Relaxed structures: MoCu3Te4

One point defect at a time was put into MoCu3Te4: Te vacancy; Cu interstitial. The perfect cell has 32 atoms. Its lattice was held, and the atoms relaxed.

A neutral Te vacancy in MoCu3Te4 (P-43m), 32-atom cell, relaxed in r2SCAN:
{"group": "R3m", "cell": {"a": 16.669, "c": 10.208}, "sites": [["Cu", "9b", 0.0828, 0.1656, 0.6691], ["Cu", "9b", 0.1427, 0.0713, 0.3261], ["Cu", "18c", 0.0028, 0.2552, 0.0007], ["Mo", "3a", 0, 0, 0.4931], ["Mo", "9b", 0.1679, 0.3358, 0.8351], ["Te", "9b", 0.0827, 0.1655, 0.9195], ["Te", "9b", 0.1669, 0.3338, 0.5796], ["Te", "9b", 0.1702, 0.0851, 0.5869], ["Te", "18c", 0.0044, 0.2439, 0.2529]]}

A neutral Te vacancy in MoCu3Te4 (P-43m), 32-atom cell, relaxed in PBEsol:
{"group": "R3m", "cell": {"a": 16.315, "c": 9.991}, "sites": [["Cu", "9b", 0.0834, 0.1668, 0.6674], ["Cu", "9b", 0.1363, 0.0682, 0.324], ["Cu", "18c", 0.0032, 0.2563, 0.0011], ["Mo", "3a", 0, 0, 0.5004], ["Mo", "9b", 0.1685, 0.3369, 0.8345], ["Te", "9b", 0.0814, 0.1629, 0.9205], ["Te", "9b", 0.1675, 0.335, 0.5731], ["Te", "9b", 0.1753, 0.0877, 0.5879], ["Te", "18c", 0.008, 0.2444, 0.2557]]}

A neutral Cu interstitial in MoCu3Te4 (P-43m), 32-atom cell, relaxed in r2SCAN:
{"group": "R3m", "cell": {"a": 16.669, "c": 10.208}, "sites": [["Cu", "3a", 0, 0, 0.2135], ["Cu", "9b", 0.0832, 0.1665, 0.6676], ["Cu", "9b", 0.1626, 0.0813, 0.3299], ["Cu", "18c", 0.0026, 0.2514, 0.002], ["Mo", "3a", 0, 0, 0.493], ["Mo", "9b", 0.1681, 0.3361, 0.8347], ["Te", "3a", 0, 0, 0.7553], ["Te", "9b", 0.0874, 0.1748, 0.4174], ["Te", "9b", 0.1599, 0.0799, 0.0739], ["Te", "9b", 0.1689, 0.3378, 0.0925], ["Te", "18c", 0.0842, 0.4145, 0.4159]]}

A neutral Cu interstitial in MoCu3Te4 (P-43m), 32-atom cell, relaxed in PBEsol:
{"group": "R3m", "cell": {"a": 16.315, "c": 9.991}, "sites": [["Cu", "3a", 0, 0, 0.2158], ["Cu", "9b", 0.0828, 0.1657, 0.6681], ["Cu", "9b", 0.1638, 0.0819, 0.3304], ["Cu", "18c", 0.0023, 0.2519, 0.0013], ["Mo", "3a", 0, 0, 0.4948], ["Mo", "9b", 0.1671, 0.3342, 0.8346], ["Te", "3a", 0, 0, 0.7645], ["Te", "9b", 0.0894, 0.1787, 0.4158], ["Te", "9b", 0.1583, 0.0791, 0.0712], ["Te", "9b", 0.1687, 0.3374, 0.0983], ["Te", "18c", 0.0869, 0.4124, 0.4132]]}
